Relaxed structures: P-3m1 MgO2H2(0001) on F-43m GaSb(111)A

7 cells of MgO2H2(0001) on 4 of GaSb(111)A, with [41-50] along [10-1]; the film is strained by +4.7% and +4.7% in the plane and −1.7% along its normal. The learned potential PET-MAD placed the film on the substrate, for up to three pairs of terminations. DFT then relaxed up to 6 Å on each side of the interface, with the rest of the substrate held and the rest of the film rigid, and the same atoms of each slab alone.

The interface (28 Ga, 56 H, 28 Mg, 56 O and 28 Sb atoms), relaxed in r2SCAN+rVV10:
196
Lattice="8.6404 0 0 -4.3202 7.4828 0 0 0 56" pbc="T T F"
Ga 6.496 1.234 6.717
Sb -2.151 6.231 7.833
Sb -0.083 2.436 8.099
Sb 4.427 2.434 8.094
Sb 2.173 6.338 8.099
Ga 2.172 3.735 8.674
Ga -2.151 3.876 9.021
Ga -4.188 7.411 9.021
Ga -0.111 7.408 9.019
Sb 2.162 3.74 11.487
Sb -2.159 3.747 11.661
Sb -4.312 7.479 11.66
Sb -0.005 7.479 11.659
Ga 2.16 1.247 12.495
Ga 6.48 1.247 12.495
Ga 0 4.989 12.495
Ga 4.32 4.989 12.495
Sb 2.16 1.247 15.14
Sb 6.48 1.247 15.14
Sb 0 4.989 15.14
Sb 4.32 4.989 15.14
Ga 0 2.494 16.022
Ga 4.32 2.494 16.022
Ga -2.16 6.236 16.022
Ga 2.16 6.236 16.022
Sb 0 2.494 18.668
Sb 4.32 2.494 18.668
Sb -2.16 6.236 18.668
Sb 2.16 6.236 18.668
Ga 0 0 19.549
Ga 4.32 0 19.549
Ga -2.16 3.741 19.549
Ga 2.16 3.741 19.549
Sb 0 0 22.195
Sb 4.32 0 22.195
Sb -2.16 3.741 22.195
Sb 2.16 3.741 22.195
Ga 2.16 1.247 23.077
Ga 6.48 1.247 23.077
Ga 0 4.989 23.077
Ga 4.32 4.989 23.077
Sb 6.485 1.241 25.715
Sb 2.143 1.251 25.714
Sb -0.018 4.998 25.741
Sb 4.312 5 25.713
Ga -0.009 2.501 26.642
Ga 4.316 2.495 26.572
Ga 2.152 6.233 26.641
Ga -2.183 6.25 26.655
Sb -0.009 2.167 29.318
Sb 4.346 2.475 29.264
Sb 2.451 6.357 29.317
Sb -2.527 6.464 29.329
Ga 2.017 3.797 29.417
Ga -2 3.882 29.419
Ga -0.019 7.265 29.419
H 0.005 0.013 31.767
H 3.003 1.12 31.755
H 6.204 2.043 31.756
H 0.534 3.214 31.788
H 3.799 4.346 31.754
H -1.801 5.439 31.785
H 1.298 6.356 31.789
O 0.011 0.011 32.727
O 3.088 1.073 32.709
O 6.194 2.141 32.71
O 0.633 3.23 32.742
O 3.718 4.297 32.709
O -1.828 5.346 32.739
O 1.235 6.42 32.744
Mg 4.949 0.722 33.708
Mg -0.603 1.786 33.725
Mg 2.483 2.862 33.706
Mg 5.569 3.928 33.706
Mg 0.013 4.999 33.742
Mg 3.103 6.072 33.724
Mg -2.462 7.138 33.724
O 6.8 0.367 34.735
O 1.249 1.436 34.733
O 4.333 2.504 34.707
O -1.231 3.568 34.734
O 1.875 4.636 34.733
O 4.951 5.709 34.732
O -0.605 6.791 34.734
H 6.795 0.362 35.698
H 1.247 1.443 35.695
H 4.333 2.503 35.67
H -1.25 3.563 35.696
H 1.889 4.623 35.696
H 4.957 5.708 35.695
H -0.601 6.808 35.696
H 0.011 0.011 36.29
H 3.09 1.084 36.29
H 6.182 2.138 36.29
H 0.62 3.222 36.29
H 3.724 4.289 36.29
H -1.832 5.36 36.29
H 1.247 6.414 36.29
O 0.012 0.01 37.253
O 3.098 1.079 37.253
O 6.183 2.148 37.253
O 0.629 3.217 37.253
O 3.715 4.286 37.253
O -1.84 5.355 37.253
O 1.246 6.424 37.253
Mg 4.949 0.722 38.256
Mg -0.605 1.791 38.256
Mg 2.481 2.86 38.256
Mg 5.567 3.929 38.256
Mg 0.012 4.998 38.256
Mg 3.098 6.067 38.256
Mg -2.457 7.136 38.256
O 6.8 0.365 39.26
O 1.246 1.434 39.26
O 4.332 2.503 39.26
O -1.223 3.572 39.26
O 1.863 4.641 39.26
O 4.949 5.71 39.26
O -0.606 6.779 39.26
H 6.801 0.365 40.226
H 1.246 1.434 40.226
H 4.332 2.503 40.226
H -1.222 3.571 40.226
H 1.864 4.641 40.226
H 4.949 5.71 40.226
H -0.605 6.779 40.226
H 0.013 0.009 40.783
H 3.099 1.078 40.783
H 6.185 2.147 40.783
H 0.63 3.216 40.783
H 3.716 4.285 40.783
H -1.839 5.354 40.783
H 1.247 6.423 40.783
O 0.012 0.01 41.749
O 3.098 1.079 41.749
O 6.183 2.148 41.749
O 0.629 3.217 41.749
O 3.715 4.286 41.749
O -1.84 5.355 41.749
O 1.246 6.424 41.749
Mg 4.949 0.722 42.752
Mg -0.605 1.791 42.752
Mg 2.481 2.86 42.752
Mg 5.567 3.929 42.752
Mg 0.012 4.998 42.752
Mg 3.098 6.067 42.752
Mg -2.457 7.136 42.752
O 6.8 0.365 43.756
O 1.246 1.434 43.756
O 4.332 2.503 43.756
O -1.223 3.572 43.756
O 1.863 4.641 43.756
O 4.949 5.71 43.756
O -0.606 6.779 43.756
H 6.801 0.365 44.723
H 1.246 1.434 44.723
H 4.332 2.503 44.723
H -1.222 3.571 44.723
H 1.864 4.641 44.723
H 4.949 5.71 44.723
H -0.605 6.779 44.723
H 0.017 0.013 45.345
H 3.103 1.082 45.345
H 6.188 2.151 45.345
H 0.634 3.22 45.345
H 3.72 4.289 45.345
H -1.835 5.358 45.345
H 1.251 6.427 45.345
O 0.018 0.017 46.306
O 3.103 1.086 46.306
O 6.189 2.155 46.306
O 0.635 3.224 46.306
O 3.721 4.293 46.306
O -1.834 5.362 46.306
O 1.252 6.431 46.306
Mg 4.953 0.728 47.318
Mg -0.602 1.797 47.318
Mg 2.484 2.866 47.318
Mg 5.57 3.935 47.318
Mg 0.016 5.004 47.318
Mg 3.101 6.073 47.318
Mg -2.453 7.142 47.318
O 6.805 0.371 48.305
O 1.25 1.44 48.305
O 4.336 2.509 48.305
O -1.219 3.578 48.305
O 1.867 4.647 48.305
O 4.953 5.716 48.305
O -0.601 6.785 48.305
H 6.813 0.371 49.262
H 1.259 1.44 49.262
H 4.344 2.509 49.262
H -1.21 3.578 49.262
H 1.876 4.647 49.262
H 4.962 5.716 49.262
H -0.593 6.785 49.262

The strained slab of P-3m1 MgO2H2(0001) alone (56 H, 28 Mg and 56 O atoms), relaxed in r2SCAN+rVV10:
140
Lattice="8.6404 0 0 -4.3202 7.4828 0 0 0 30.72" pbc="T T F"
H 0.015 0.007 6.604
H 3.101 1.076 6.604
H 6.187 2.145 6.604
H 0.632 3.214 6.604
H 3.718 4.283 6.604
H -1.836 5.352 6.604
H 1.25 6.421 6.604
O 0.014 0.009 7.562
O 3.1 1.078 7.562
O 6.186 2.147 7.562
O 0.631 3.216 7.562
O 3.717 4.285 7.562
O -1.837 5.354 7.562
O 1.249 6.423 7.562
Mg 4.952 0.722 8.56
Mg -0.603 1.79 8.56
Mg 2.483 2.86 8.56
Mg 5.569 3.929 8.56
Mg 0.014 4.997 8.56
Mg 3.1 6.066 8.56
Mg -2.454 7.135 8.56
O 6.803 0.365 9.568
O 1.248 1.434 9.568
O 4.334 2.503 9.568
O -1.22 3.572 9.568
O 1.866 4.641 9.568
O 4.952 5.71 9.568
O -0.603 6.779 9.568
H 6.802 0.365 10.531
H 1.247 1.434 10.531
H 4.333 2.503 10.531
H -1.222 3.572 10.531
H 1.864 4.641 10.531
H 4.95 5.71 10.531
H -0.605 6.779 10.531
H 0.01 0.01 11.146
H 3.096 1.079 11.146
H 6.182 2.148 11.146
H 0.627 3.217 11.146
H 3.713 4.286 11.146
H -1.841 5.355 11.146
H 1.245 6.424 11.146
O 0.01 0.011 12.109
O 3.096 1.08 12.109
O 6.182 2.149 12.109
O 0.627 3.218 12.109
O 3.713 4.287 12.109
O -1.841 5.356 12.109
O 1.245 6.425 12.109
Mg 4.948 0.723 13.112
Mg -0.607 1.792 13.112
Mg 2.479 2.861 13.112
Mg 5.565 3.93 13.112
Mg 0.011 4.999 13.112
Mg 3.097 6.068 13.112
Mg -2.458 7.137 13.112
O 6.799 0.365 14.116
O 1.244 1.434 14.116
O 4.33 2.503 14.116
O -1.224 3.572 14.116
O 1.862 4.641 14.116
O 4.947 5.71 14.116
O -0.607 6.779 14.116
H 6.8 0.365 15.082
H 1.245 1.434 15.082
H 4.331 2.503 15.082
H -1.224 3.572 15.082
H 1.862 4.641 15.082
H 4.948 5.71 15.082
H -0.606 6.779 15.082
H 0.012 0.01 15.639
H 3.098 1.079 15.639
H 6.183 2.148 15.639
H 0.629 3.217 15.639
H 3.715 4.286 15.639
H -1.84 5.355 15.639
H 1.246 6.424 15.639
O 0.01 0.011 16.605
O 3.096 1.08 16.605
O 6.182 2.149 16.605
O 0.627 3.218 16.605
O 3.713 4.287 16.605
O -1.841 5.356 16.605
O 1.245 6.425 16.605
Mg 4.948 0.723 17.608
Mg -0.607 1.792 17.608
Mg 2.479 2.861 17.608
Mg 5.565 3.93 17.608
Mg 0.011 4.999 17.608
Mg 3.097 6.068 17.608
Mg -2.458 7.137 17.608
O 6.799 0.365 18.612
O 1.244 1.434 18.612
O 4.33 2.503 18.612
O -1.224 3.572 18.612
O 1.862 4.641 18.612
O 4.947 5.71 18.612
O -0.607 6.779 18.612
H 6.8 0.365 19.579
H 1.245 1.434 19.579
H 4.331 2.503 19.579
H -1.224 3.572 19.579
H 1.862 4.641 19.579
H 4.948 5.71 19.579
H -0.606 6.779 19.579
H 0.015 0.014 20.201
H 3.101 1.083 20.201
H 6.187 2.152 20.201
H 0.632 3.221 20.201
H 3.718 4.29 20.201
H -1.836 5.359 20.201
H 1.25 6.428 20.201
O 0.016 0.018 21.162
O 3.102 1.087 21.162
O 6.188 2.156 21.162
O 0.633 3.225 21.162
O 3.719 4.294 21.162
O -1.835 5.363 21.162
O 1.251 6.432 21.162
Mg 4.952 0.729 22.174
Mg -0.603 1.798 22.174
Mg 2.483 2.867 22.174
Mg 5.569 3.936 22.174
Mg 0.014 5.005 22.174
Mg 3.1 6.074 22.174
Mg -2.454 7.143 22.174
O 6.803 0.371 23.161
O 1.249 1.44 23.161
O 4.335 2.509 23.161
O -1.22 3.578 23.161
O 1.866 4.647 23.161
O 4.952 5.716 23.161
O -0.603 6.785 23.161
H 6.812 0.372 24.118
H 1.257 1.441 24.118
H 4.343 2.51 24.118
H -1.212 3.579 24.118
H 1.874 4.648 24.118
H 4.96 5.717 24.118
H -0.594 6.786 24.118

The interface (28 Ga, 56 H, 28 Mg, 56 O and 28 Sb atoms), relaxed in r2SCAN+rVV10:
196
Lattice="8.6404 0 0 -4.3202 7.4828 0 0 0 57.6" pbc="T T F"
Sb 4.328 2.41 6.7
Sb -2.087 6.268 6.705
Sb 2.109 6.266 6.71
Ga 2.681 4.026 7.928
Ga 5.975 4.029 7.927
Ga 4.331 6.895 7.93
Ga 0.008 7.478 7.902
Sb 0.008 0.006 10.522
Sb -2.148 3.733 10.522
Sb 2.162 3.735 10.523
Sb 0.007 7.478 10.549
Ga 2.177 1.242 11.417
Ga 6.477 1.24 11.416
Ga 0.006 4.994 11.416
Ga 4.328 4.988 11.431
Sb 2.16 1.247 14.074
Sb 6.48 1.247 14.074
Sb 0 4.989 14.074
Sb 4.32 4.989 14.074
Ga 0 2.494 14.956
Ga 4.32 2.494 14.956
Ga -2.16 6.236 14.956
Ga 2.16 6.236 14.956
Sb 0 2.494 17.601
Sb 4.32 2.494 17.601
Sb -2.16 6.236 17.601
Sb 2.16 6.236 17.601
Ga 0 0 18.483
Ga 4.32 0 18.483
Ga -2.16 3.741 18.483
Ga 2.16 3.741 18.483
Sb 0 0 21.129
Sb 4.32 0 21.129
Sb -2.16 3.741 21.129
Sb 2.16 3.741 21.129
Ga 2.16 1.247 22.011
Ga 6.48 1.247 22.011
Ga 0 4.989 22.011
Ga 4.32 4.989 22.011
Sb 2.16 1.247 24.656
Sb 6.48 1.247 24.656
Sb 0 4.989 24.656
Sb 4.32 4.989 24.656
Ga -0.003 2.496 25.129
Ga 4.317 2.527 25.672
Ga -2.19 6.222 25.673
Ga 2.189 6.219 25.67
Sb -0.003 2.492 27.625
Sb 4.311 2.609 28.441
Sb -2.266 6.184 28.441
Sb 2.244 6.183 28.443
Ga 4.305 0.007 28.596
Ga -0.023 0.398 29.237
Ga -1.805 3.534 29.239
Ga 1.802 3.553 29.24
Sb -0.005 2.489 31.12
H 7.582 0.909 33.381
H 1.996 1.988 33.376
H 5.126 3.041 33.364
H -0.461 4.106 33.392
H 2.612 5.163 33.365
H -2.928 6.267 33.365
H 0.161 7.318 33.366
O 7.565 0.904 34.339
O 2.012 1.976 34.334
O 5.104 3.044 34.322
O 2.625 5.178 34.323
O -2.927 6.255 34.324
O 0.16 7.32 34.324
O -0.459 4.121 34.35
Mg 0.777 0.55 35.33
Mg 3.866 1.62 35.319
Mg 6.95 2.688 35.334
Mg 1.395 3.757 35.334
Mg 4.481 4.826 35.316
Mg -1.076 5.898 35.327
Mg 2.011 6.961 35.322
O 2.631 0.194 36.333
O 5.713 1.262 36.334
O 0.161 2.33 36.344
O 3.25 3.401 36.331
O -2.313 4.473 36.337
O 0.779 5.543 36.339
O 3.863 6.603 36.333
H 2.633 0.196 37.296
H 5.71 1.256 37.297
H 0.161 2.328 37.307
H 3.263 3.398 37.294
H -2.32 4.481 37.3
H 0.778 5.546 37.301
H 3.857 6.594 37.295
H 7.567 0.903 37.901
H 2.012 1.979 37.901
H 5.107 3.042 37.901
H -0.46 4.113 37.901
H 2.624 5.174 37.901
H -2.929 6.257 37.901
H 0.159 7.319 37.901
O 7.566 0.906 38.864
O 2.011 1.975 38.864
O 5.097 3.044 38.864
O -0.457 4.113 38.864
O 2.629 5.182 38.864
O -2.926 6.251 38.864
O 0.16 7.32 38.864
Mg 0.777 0.549 39.867
Mg 3.863 1.618 39.867
Mg 6.949 2.687 39.867
Mg 1.395 3.756 39.867
Mg 4.481 4.825 39.867
Mg -1.074 5.894 39.867
Mg 2.012 6.963 39.867
O 2.628 0.192 40.871
O 5.714 1.26 40.871
O 0.16 2.329 40.871
O 3.246 3.398 40.871
O -2.309 4.467 40.871
O 0.777 5.536 40.871
O 3.863 6.605 40.871
H 2.629 0.192 41.838
H 5.715 1.26 41.838
H 0.16 2.329 41.838
H 3.246 3.398 41.838
H -2.308 4.467 41.838
H 0.778 5.536 41.838
H 3.863 6.605 41.838
H 7.567 0.905 42.394
H 2.013 1.974 42.394
H 5.099 3.043 42.394
H -0.456 4.112 42.394
H 2.63 5.181 42.394
H -2.925 6.25 42.394
H 0.161 7.319 42.394
O 7.566 0.906 43.361
O 2.011 1.975 43.361
O 5.097 3.044 43.361
O -0.457 4.113 43.361
O 2.629 5.182 43.361
O -2.926 6.251 43.361
O 0.16 7.32 43.361
Mg 0.777 0.549 44.364
Mg 3.863 1.618 44.364
Mg 6.949 2.687 44.364
Mg 1.395 3.756 44.364
Mg 4.481 4.825 44.364
Mg -1.074 5.894 44.364
Mg 2.012 6.963 44.364
O 2.628 0.192 45.367
O 5.714 1.26 45.367
O 0.16 2.329 45.367
O 3.246 3.398 45.367
O -2.309 4.467 45.367
O 0.777 5.536 45.367
O 3.863 6.605 45.367
H 2.629 0.192 46.334
H 5.715 1.26 46.334
H 0.16 2.329 46.334
H 3.246 3.398 46.334
H -2.308 4.467 46.334
H 0.778 5.536 46.334
H 3.863 6.605 46.334
H 7.571 0.909 46.956
H 2.016 1.978 46.956
H 5.102 3.047 46.956
H -0.452 4.116 46.956
H 2.634 5.185 46.956
H -2.921 6.254 46.956
H 0.165 7.323 46.956
O 7.572 0.913 47.917
O 2.018 1.982 47.917
O 5.103 3.051 47.917
O -0.451 4.12 47.917
O 2.635 5.189 47.917
O -2.92 6.258 47.917
O 0.166 7.327 47.917
Mg 0.781 0.555 48.929
Mg 3.867 1.624 48.929
Mg 6.953 2.693 48.929
Mg 1.398 3.762 48.929
Mg 4.484 4.831 48.929
Mg -1.07 5.9 48.929
Mg 2.015 6.969 48.929
O 2.633 0.198 49.916
O 5.719 1.267 49.916
O 0.164 2.336 49.916
O 3.25 3.405 49.916
O -2.305 4.473 49.916
O 0.781 5.543 49.916
O 3.867 6.612 49.916
H 2.641 0.198 50.873
H 5.727 1.267 50.873
H 0.172 2.336 50.873
H 3.258 3.405 50.873
H -2.296 4.474 50.873
H 0.79 5.543 50.873
H 3.876 6.612 50.873
